Relaxed structures from a DFT study of SiF4 adsorbed on hydroxylated anatase TiO2(001), with 4.7 terminal OH per nm²

They can include metastable forms and reference structures, such as a clean host or a free molecule. Learned potentials proposed many of the starting structures, and made any amorphous part.

A slab (F4H12O78SiTi36), relaxed in r2SCAN+rVV10 with the first 63 atoms held:
131
Lattice="11.3252 0 0 0 11.3252 0 0 0 29" pbc="T T F"
H 8.209 0.358 5
H 1.219 0.565 5.51
H 5.074 3.08 5.616
O 7.602 0.597 5.709
H 11.316 2.146 5.725
O 0.296 0.587 5.818
O 3.492 0.589 5.821
H 3.692 1.567 5.768
H 7.426 2.144 5.76
O 11.254 3.138 5.788
O 4.137 3.077 5.883
O 7.269 3.125 5.881
O 0.017 5.879 6.621
O 3.733 5.895 6.627
O 7.56 5.909 6.598
O 11.28 9.149 6.622
O 3.805 9.166 6.598
O 7.571 9.197 6.658
Ti 11.31 4.165 7.205
Ti 3.755 10.856 7.22
Ti 7.536 10.867 7.233
Ti 3.772 4.221 7.28
Ti 7.527 4.213 7.252
Ti 11.322 10.812 7.269
Ti -0.001 7.499 7.414
Ti 3.772 7.538 7.405
Ti 7.549 7.511 7.417
O 9.453 11.131 7.65
O 5.666 11.151 7.643
O 1.909 3.917 7.657
O 9.411 4.004 7.693
O 5.644 4.198 7.778
O 5.663 7.532 7.775
O 9.434 7.519 7.785
O 1.884 7.566 7.78
O 1.871 10.9 7.752
O 3.765 3.738 9.233
O 7.541 3.722 9.218
O 11.323 3.737 9.187
O 7.551 11.246 9.197
O 11.315 11.25 9.237
O 3.781 11.277 9.204
O 3.774 7.502 9.328
O 7.546 7.479 9.333
O 11.324 7.494 9.337
Ti 1.874 3.714 9.639
Ti 9.431 3.734 9.633
Ti 5.655 11.305 9.639
Ti 9.438 11.298 9.65
Ti 5.659 3.75 9.663
Ti 1.887 7.501 9.727
Ti 5.658 7.518 9.728
Ti 9.437 7.51 9.728
Ti 1.89 11.271 9.658
O 1.877 1.839 10.058
O 5.665 1.846 10.059
O 9.434 1.844 10.06
O 1.883 5.615 10.093
O 5.657 5.631 10.125
O 9.435 5.617 10.103
O 1.894 9.389 10.119
O 5.66 9.404 10.093
O 9.427 9.398 10.096
O 1.878 11.29 11.642
O 5.659 11.294 11.632
O 9.432 11.294 11.629
O 1.933 3.711 11.655
O 5.655 3.73 11.695
O 9.381 3.717 11.664
O 1.869 7.501 11.708
O 5.653 7.536 11.673
O 9.454 7.507 11.701
Ti 1.864 9.399 12.048
Ti 5.653 9.422 12.034
Ti 9.452 9.408 12.036
Ti 1.947 1.839 12.072
Ti 5.653 1.864 12.09
Ti 9.368 1.854 12.068
Ti 1.865 5.577 12.117
Ti 5.66 5.628 12.112
Ti 9.455 5.586 12.125
O 3.761 9.418 12.445
O 7.551 9.384 12.434
O 11.319 9.42 12.435
O 3.785 1.8 12.525
O 7.528 1.793 12.507
O 11.315 1.898 12.472
O 0.004 5.535 12.496
O 3.771 5.647 12.525
O 7.545 5.63 12.543
O 1.878 1.673 14.025
O 9.415 1.69 14.029
O 5.649 6.013 14.016
O 5.66 9.406 13.995
O 1.858 9.501 14.015
O 9.448 9.489 13.997
O 5.671 1.713 14.071
O 1.914 5.654 14.108
O 9.428 5.689 14.089
Ti 11.323 1.825 14.334
Ti 7.551 9.383 14.336
Ti 11.319 9.327 14.377
Ti 3.765 9.432 14.354
Ti 7.527 1.419 14.517
Ti 7.544 6.039 14.51
Ti 3.762 6.076 14.483
Ti 3.774 1.446 14.55
Ti 11.319 5.776 14.592
O 0.022 7.585 14.697
O 0.011 3.635 14.871
O 11.32 11.291 14.987
O 3.689 7.765 15.09
O 7.619 7.755 15.108
O 3.786 11.07 15.143
O 7.54 11.082 15.084
H 11.323 3.7 15.842
O 4.114 4.995 15.935
O 7.3 4.981 15.912
O 3.699 2.462 15.97
H 3.768 3.456 16.047
O 7.625 2.42 16.061
H 7.464 4.01 16.061
H 5.049 5.007 16.207
O 11.293 5.562 16.417
F 11.132 1.684 16.498
F 11.1 9.547 16.46
Si 11.106 11.282 16.631
H 8.034 2.02 16.839
H 11.275 6.325 17.002
F 9.659 11.297 17.28
F 0.982 11.25 17.648

A slab (F4H12O78SiTi36), relaxed in r2SCAN+rVV10 with the first 63 atoms held:
131
Lattice="11.3252 0 0 0 11.3252 0 0 0 29" pbc="T T F"
H 8.209 0.358 5
H 1.219 0.565 5.51
H 5.074 3.08 5.616
O 7.602 0.597 5.709
H 11.316 2.146 5.725
O 0.296 0.587 5.818
O 3.492 0.589 5.821
H 3.692 1.567 5.768
H 7.426 2.144 5.76
O 11.254 3.138 5.788
O 4.137 3.077 5.883
O 7.269 3.125 5.881
O 0.017 5.879 6.621
O 3.733 5.895 6.627
O 7.56 5.909 6.598
O 11.28 9.149 6.622
O 3.805 9.166 6.598
O 7.571 9.197 6.658
Ti 11.31 4.165 7.205
Ti 3.755 10.856 7.22
Ti 7.536 10.867 7.233
Ti 3.772 4.221 7.28
Ti 7.527 4.213 7.252
Ti 11.322 10.812 7.269
Ti -0.001 7.499 7.414
Ti 3.772 7.538 7.405
Ti 7.549 7.511 7.417
O 9.453 11.131 7.65
O 5.666 11.151 7.643
O 1.909 3.917 7.657
O 9.411 4.004 7.693
O 5.644 4.198 7.778
O 5.663 7.532 7.775
O 9.434 7.519 7.785
O 1.884 7.566 7.78
O 1.871 10.9 7.752
O 3.765 3.738 9.233
O 7.541 3.722 9.218
O 11.323 3.737 9.187
O 7.551 11.246 9.197
O 11.315 11.25 9.237
O 3.781 11.277 9.204
O 3.774 7.502 9.328
O 7.546 7.479 9.333
O 11.324 7.494 9.337
Ti 1.874 3.714 9.639
Ti 9.431 3.734 9.633
Ti 5.655 11.305 9.639
Ti 9.438 11.298 9.65
Ti 5.659 3.75 9.663
Ti 1.887 7.501 9.727
Ti 5.658 7.518 9.728
Ti 9.437 7.51 9.728
Ti 1.89 11.271 9.658
O 1.877 1.839 10.058
O 5.665 1.846 10.059
O 9.434 1.844 10.06
O 1.883 5.615 10.093
O 5.657 5.631 10.125
O 9.435 5.617 10.103
O 1.894 9.389 10.119
O 5.66 9.404 10.093
O 9.427 9.398 10.096
O 1.905 11.294 11.646
O 5.653 11.299 11.626
O 9.425 11.287 11.629
O 1.813 3.712 11.655
O 5.723 3.724 11.678
O 9.434 3.722 11.68
O 1.905 7.509 11.698
O 5.641 7.522 11.702
O 9.441 7.516 11.69
Ti 1.912 9.404 12.048
Ti 5.644 9.418 12.037
Ti 9.44 9.408 12.033
Ti 1.812 1.846 12.073
Ti 5.725 1.856 12.068
Ti 9.43 1.854 12.086
Ti 1.9 5.589 12.103
Ti 5.646 5.604 12.135
Ti 9.437 5.596 12.118
O 0.012 9.428 12.438
O 3.778 9.424 12.447
O 7.543 9.384 12.432
O 7.557 1.792 12.503
O 11.301 1.791 12.523
O 3.771 1.909 12.47
O 3.768 5.532 12.479
O 11.313 5.66 12.519
O 7.56 5.647 12.568
O 1.877 1.714 14.037
O 5.674 1.696 14.031
O 1.873 5.75 14.039
O 9.437 9.425 13.989
O 1.912 9.485 14.021
O 5.652 9.495 14.002
O 9.41 1.672 14.051
O 5.643 5.733 14.085
O 9.465 5.777 14.104
Ti 3.764 1.848 14.327
Ti 0.007 9.441 14.344
Ti 7.547 9.375 14.335
Ti 3.782 9.343 14.387
Ti 7.558 1.406 14.523
Ti 11.301 1.452 14.545
Ti 7.536 6.006 14.546
Ti 11.315 6.066 14.495
Ti 3.747 5.805 14.561
O 3.783 7.609 14.739
O 3.778 3.668 14.848
O 3.764 11.31 14.983
O 7.521 7.743 15.094
O 0.042 7.759 15.064
O 7.549 11.071 15.095
O 11.318 11.075 15.14
H 3.791 3.734 15.819
O 11.282 2.485 15.953
O 0.192 5.045 16.024
O 7.551 4.986 15.97
O 7.499 2.391 16.074
H 11.294 3.479 16.058
H 7.544 4.005 16.12
H 1.065 5.141 16.437
O 3.497 5.557 16.396
F 3.917 1.716 16.487
F 3.976 9.581 16.474
Si 3.958 11.314 16.631
H 7.218 1.951 16.885
H 3.608 6.329 16.959
F 5.398 0.019 17.293
F 2.746 11.282 17.636
